Relaxed surfaces of TeCr2O6 (P42/mnm)

Miller indices refer to the conventional cell with roughly a = 4.5 Å, c = 9.0 Å. A slab's termination, or an adsorbate's site, needn't be the most stable one. Unless it was free, the lattice is the bulk crystal's, which may come from another functional.

A (110) slab (16 Cr, 48 O and 8 Te atoms), relaxed in r2SCAN:
72
Lattice="6.4465 0 0 0 9.0095 0 0 0 26.5205" pbc="T T F"
O 0 3.011 7.146
O 0 5.975 7.158
O 0 0.122 7.286
Cr 0 1.489 8.321
Te 0 4.496 8.307
O 1.989 4.487 8.337
O 4.457 4.487 8.337
O 1.953 1.617 8.44
O 4.494 1.617 8.44
Cr 0 7.487 8.39
O 1.96 7.451 8.407
O 4.486 7.451 8.407
Te 3.223 8.986 8.393
Cr 3.223 3.012 8.582
Cr 3.223 5.954 8.565
O 0 3.048 9.648
O 0 0.001 9.708
O 0 5.936 9.658
O 3.223 -0.001 10.321
O 3.223 5.962 10.444
O 3.223 3.037 10.453
O 1.248 1.475 11.642
O 5.199 1.475 11.642
Cr 0 3.015 11.595
Cr 0 5.988 11.601
O 1.247 7.531 11.637
O 5.199 7.531 11.637
Te 0 9.008 11.614
Cr 3.223 1.465 11.661
O 1.294 4.501 11.669
Te 3.223 4.503 11.728
O 5.153 4.501 11.669
Cr 3.223 7.539 11.657
O 3.223 3.004 12.919
O 3.223 6.004 12.916
O 3.223 9.005 12.945
O 0 3.004 13.601
O 0 6.004 13.605
O 0 9.005 13.575
Te 0 4.503 14.793
Cr 0 1.465 14.859
O 1.976 1.475 14.879
O 4.471 1.475 14.879
Cr 3.223 3.015 14.926
O 1.93 4.501 14.851
O 4.517 4.501 14.851
Cr 3.223 5.988 14.92
Cr 0 7.539 14.863
O 1.976 7.531 14.883
O 4.471 7.531 14.883
Te 3.223 9.008 14.907
O 0 3.037 16.068
O 0 5.962 16.076
O 0 -0.001 16.199
O 3.223 0.001 16.812
O 3.223 3.048 16.872
O 3.223 5.936 16.863
Cr 0 3.012 17.938
Cr 0 5.954 17.956
O 1.27 1.617 18.081
O 5.176 1.617 18.081
O 1.263 7.451 18.114
Cr 3.223 7.487 18.13
O 5.183 7.451 18.114
Te 0 8.986 18.127
Cr 3.223 1.489 18.199
O 1.234 4.487 18.184
Te 3.223 4.496 18.213
O 5.213 4.487 18.184
O 3.223 0.122 19.234
O 3.223 3.011 19.374
O 3.223 5.975 19.363

A (100) slab (12 Cr, 36 O and 6 Te atoms), relaxed in r2SCAN:
54
Lattice="4.5584 0 0 0 9.0095 0 0 0 27.4937" pbc="T T F"
O 0.853 1.738 7.139
O 0.852 7.27 7.139
O 0.702 4.505 7.266
Te 4.513 0 7.983
Cr 0.18 3.009 8.077
Cr 0.18 6 8.077
O 3.64 1.597 8.913
O 3.548 4.504 8.915
O 3.64 7.412 8.913
O 1.367 0 9.313
O 1.361 3.04 9.522
O 1.361 5.969 9.522
Cr 2.289 1.483 10.301
Cr 2.289 7.526 10.301
Te 2.321 4.505 10.362
O 3.214 0 11.192
O 3.164 3.011 11.226
O 3.164 5.998 11.226
O 0.895 1.467 11.726
O 0.929 4.505 11.716
O 0.895 7.543 11.726
Te 0.009 0 12.597
Cr 0.016 3.016 12.614
Cr 0.016 5.994 12.613
O 3.684 1.474 13.476
O 3.655 4.505 13.514
O 3.684 7.536 13.476
O 1.376 0 13.98
O 1.404 3.031 14.018
O 1.405 5.979 14.018
Cr 2.295 1.489 14.88
Te 2.288 4.505 14.897
Cr 2.295 7.521 14.88
O 3.208 0 15.778
O 3.174 3.038 15.767
O 3.174 5.972 15.767
O 0.885 1.493 16.268
O 0.935 4.505 16.302
O 0.884 7.516 16.268
Te 0.042 0 17.132
Cr 0.01 3.022 17.193
Cr 0.01 5.988 17.193
O 3.64 1.465 17.972
O 3.64 7.545 17.971
O 3.646 4.504 18.181
O 1.269 0 18.579
O 1.36 2.908 18.581
O 1.361 6.101 18.581
Cr 2.459 1.495 19.416
Cr 2.459 7.514 19.416
Te 2.233 4.504 19.511
O 2.981 0 20.228
O 3.131 2.766 20.355
O 3.132 6.243 20.354

A (210) slab (24 Cr, 72 O and 12 Te atoms, net moment 0.6 μB), relaxed in r2SCAN with the first 48 atoms held:
108
Lattice="9.0095 0 0 0 10.1928 0 0 0 27.118" pbc="T T F"
O 1.477 2.898 11.231
O 4.505 2.858 11.217
O 7.533 2.898 11.231
O 0 7.541 11.423
O 3.028 7.528 11.464
O 5.982 7.528 11.464
Te 0 4.077 11.624
Cr 3.02 4.077 11.624
Cr 5.99 4.077 11.624
O 0 0.613 11.824
O 3.028 0.626 11.783
O 5.982 0.626 11.783
O 1.477 5.256 12.017
O 4.505 5.297 12.03
O 7.533 5.256 12.017
Cr 1.485 7.135 12.643
Te 4.505 7.135 12.643
Cr 7.524 7.135 12.643
O 1.477 9.014 13.269
O 4.505 8.973 13.256
O 7.533 9.014 13.269
O 0 3.464 13.462
O 3.028 3.451 13.502
O 5.982 3.451 13.502
Te 0 0 13.662
Cr 3.02 0 13.662
Cr 5.99 0 13.662
O 3.028 6.742 13.822
O 5.982 6.742 13.822
O 0 6.729 13.862
O 1.477 1.179 14.055
O 4.505 1.219 14.069
O 7.533 1.179 14.055
Cr 1.485 3.058 14.681
Te 4.505 3.058 14.681
Cr 7.524 3.058 14.681
O 1.477 4.937 15.308
O 4.505 4.896 15.294
O 7.533 4.937 15.308
O 0 9.58 15.501
O 3.028 9.567 15.541
O 5.982 9.567 15.541
Te 0 6.116 15.701
Cr 3.02 6.116 15.701
Cr 5.99 6.116 15.701
O 0 2.651 15.901
O 3.028 2.665 15.86
O 5.982 2.665 15.86
O 1.456 0.984 6.996
O 7.525 0.952 7.047
O 4.577 1.075 7.002
O 3.037 5.485 7.405
O 6.016 5.509 7.393
O 8.893 5.561 7.538
Cr 3.022 2.036 7.593
Cr 5.963 1.956 7.62
Te 8.998 2.005 7.629
O 1.461 3.286 7.859
O 4.518 3.268 7.854
O 7.505 3.28 7.854
Te 4.526 5.122 8.499
Cr 7.543 5.199 8.482
Cr 1.543 5.122 8.581
O 4.513 7.011 9.119
O 1.629 6.93 9.248
O 7.371 6.894 9.262
O -0.001 1.379 9.404
O 3.029 1.437 9.409
O 5.988 1.439 9.42
Te 0.012 8.156 9.502
O 5.975 4.657 9.742
Cr 3.029 8.119 9.695
Cr 5.984 8.126 9.7
O 0.003 4.676 9.799
O 3.07 4.666 9.76
O 4.511 9.424 9.889
O 1.582 9.362 9.997
O 7.423 9.362 10.008
Cr 1.5 1.001 10.621
Te 4.501 1.03 10.614
Cr 7.512 0.994 10.63
O 1.472 7.284 16.094
O 4.507 7.299 16.066
O 7.523 7.3 16.088
Cr 1.517 9.156 16.735
Te 4.509 9.119 16.778
Cr 7.535 9.142 16.791
O 1.593 0.835 17.317
O 7.397 0.835 17.268
O 4.509 0.819 17.445
O 0.005 5.522 17.534
Cr 3.036 2.026 17.618
Cr 5.974 2.066 17.624
O 5.965 5.53 17.57
O 3.001 5.578 17.616
Te 8.983 1.938 17.773
O 8.875 8.862 17.822
O 3.047 8.737 17.896
O 5.993 8.737 17.892
O 1.65 3.262 18.18
O 7.364 3.265 18.186
O 4.502 3.19 18.296
Cr 7.505 5.049 18.721
Cr 1.522 4.93 18.774
Te 4.508 5.025 18.794
O 0.147 4.953 19.798
O 3.016 4.88 19.968
O 5.982 4.986 19.973

A (211) slab (24 Cr, 72 O and 12 Te atoms, net moment 2 μB), relaxed in r2SCAN:
108
Lattice="10.0971 0 0 4.1158 9.3249 0 0 0 27.1731" pbc="T T F"
O 7.423 2.482 7.171
O 6.145 7.71 7.163
O 8.917 6.636 7.747
O 6.621 5.157 7.781
Cr 7.375 3.679 8.191
Cr 4.568 8.075 8.191
O 11.525 5.33 8.513
Te 7.23 6.918 8.479
O 1.099 0.435 8.579
Te 10.118 2.174 8.581
O 9.119 3.961 8.643
O 12.898 8.365 8.782
O 4.134 4.156 9.128
O 1.74 2.725 9.219
Cr 9.842 5.744 9.226
O 7.813 8.697 9.151
Cr 2.721 0.998 9.426
O 5.475 7.114 9.467
O 6.758 3.071 9.793
Cr 2.33 4.557 9.843
O 4.504 1.593 9.917
O 10.463 7.515 9.855
O 8.002 6.066 10.058
Cr 9.459 9.163 10.079
O 9.472 1.818 10.349
Te 12.21 8.004 10.515
O 7.141 0.399 10.588
Te 4.966 3.382 10.605
O 3 6.287 10.564
O 10.694 4.826 10.796
O 2.089 0.636 11.156
Cr 7.732 2.158 11.276
O 5.657 5.072 11.258
Cr 4.765 6.808 11.273
O 3.806 8.54 11.313
O 3.274 3.607 11.453
O 8.816 8.798 11.803
Cr 10.379 0.98 11.936
O 8.373 3.921 11.886
Cr 7.417 5.661 11.887
O 5.951 2.488 12.039
O 6.494 7.395 12.021
O 11.546 7.633 12.357
O 10.998 2.749 12.557
Te 10.103 4.464 12.568
O 9.183 6.159 12.641
Te 7.094 9.109 12.663
O 8.648 1.299 12.775
O 4.108 6.427 13.09
O 3.605 1.52 13.22
Cr 2.68 3.262 13.275
O 11.806 4.99 13.309
Cr 9.835 7.915 13.279
O 1.254 0.128 13.431
O 6.784 5.247 13.747
O 6.332 0.381 13.862
Cr 5.358 2.107 13.9
Cr 12.416 6.78 13.889
O 4.437 3.85 13.954
O 8.047 8.272 14.088
O 9.491 4.074 14.391
Te 5.06 5.585 14.518
O 13.066 8.539 14.519
Te 8.037 0.909 14.596
O 7.137 2.619 14.619
O 10.705 7.064 14.81
O 2.094 2.878 15.133
Cr 7.762 4.393 15.231
O 5.658 7.303 15.15
O 9.759 1.45 15.291
Cr 4.724 9.032 15.295
O 3.337 5.897 15.369
O 4.751 1.758 15.723
O 2.365 0.294 15.941
Cr 10.417 3.218 15.896
O 8.352 6.157 15.851
Cr 7.383 7.885 15.908
O 5.953 4.731 16.024
O 7.428 0.529 16.366
Te 3.048 1.993 16.593
O 11.005 4.982 16.581
Te 10.043 6.686 16.647
O 9.159 8.408 16.61
O 8.672 3.556 16.804
Cr 2.715 5.535 17.101
O 4.076 8.597 17.101
Cr 5.691 0.836 17.259
O 3.552 3.784 17.253
O 11.805 7.198 17.297
O 1.296 2.349 17.403
O 6.663 7.538 17.683
Cr 5.327 4.376 17.763
O 3.935 1.217 18.04
O 6.316 2.621 17.974
O 4.344 6.003 18.029
Cr 12.359 8.959 17.981
O 9.361 6.349 18.382
O 8.98 1.359 18.466
Te 8.051 3.175 18.57
O 6.958 4.909 18.6
Te 4.925 7.818 18.702
O 10.826 9.275 18.663
Cr 10.75 1.739 19.042
Cr 7.57 6.607 18.978
O 1.481 0.167 19.286
O 13.291 8.07 19.406
O 5.989 6.951 19.995
O 10.758 2.8 20.209
